Relaxed structures: P4/nmm Ba2OTe(001) on Fm-3m SrO(100)

1 cell of Ba2OTe(001) on 2 of SrO(100), with [010] along [001]; the film is strained by +2.1% and +2.1% in the plane and −0.7% along its normal. The learned potential PET-MAD placed the film on the substrate, for up to three pairs of terminations. DFT then relaxed up to 6 Å on each side of the interface, with the rest of the substrate held and the rest of the film rigid, and the same atoms of each slab alone.

The interface (8 Ba, 18 O, 14 Sr and 4 Te atoms), relaxed in r2SCAN+rVV10:
44
Lattice="3.6408 3.6408 0 -3.6408 3.6408 0 0 0 48" pbc="T T F"
Sr 0 0 6.55
Sr 0 3.641 6.55
O -1.822 5.457 6.621
O 1.819 5.457 6.621
O -0.001 0.001 9.102
Sr -1.82 1.822 9.101
Sr 1.821 1.822 9.101
O -0.001 3.642 9.102
Sr 0 0 11.682
O -1.82 1.82 11.682
O 1.82 1.82 11.682
Sr 0 3.641 11.682
O 0 0 14.256
Sr -1.82 1.82 14.256
Sr 1.82 1.82 14.256
O 0 3.641 14.256
Sr 0 0 16.831
O -1.82 1.82 16.831
O 1.82 1.82 16.831
Sr 0 3.641 16.831
Sr -1.812 1.811 19.422
O -3.63 3.631 19.427
O 0 3.639 19.427
Sr -1.817 5.458 19.372
O 1.814 1.83 21.732
Sr -3.62 3.622 21.969
Sr -0.001 3.64 21.977
O 1.843 5.435 22.145
Ba 1.966 5.286 25.086
Te -1.649 5.255 25.345
O 1.982 5.267 27.515
Ba 0.158 3.449 28.374
Ba 0.158 7.089 28.373
O -1.662 5.268 29.238
Te 1.982 5.268 31.323
Ba -1.663 5.268 31.667
Ba 1.975 5.268 34.988
Te -1.665 5.267 35.33
O 1.979 5.268 37.417
Ba 0.15 3.444 38.273
Ba 0.153 7.085 38.268
O -1.653 5.272 39.145
Te 1.988 5.27 41.198
Ba -1.657 5.271 41.515

The strained slab of P4/nmm Ba2OTe(001) alone (8 Ba, 4 O and 4 Te atoms), relaxed in r2SCAN+rVV10:
16
Lattice="3.6408 3.6408 0 -3.6408 3.6408 0 0 0 30.24" pbc="T T F"
Ba 1.995 5.251 6.934
Te -1.644 5.249 7.25
O 1.996 5.254 9.305
Ba 0.175 3.431 10.178
Ba 0.175 7.071 10.178
O -1.647 5.252 11.03
Te 1.997 5.251 13.115
Ba -1.648 5.252 13.459
Ba 1.99 5.251 16.78
Te -1.65 5.251 17.122
O 1.994 5.252 19.208
Ba 0.165 3.428 20.064
Ba 0.168 7.069 20.06
O -1.637 5.255 20.937
Te 2.003 5.253 22.99
Ba -1.642 5.254 23.306
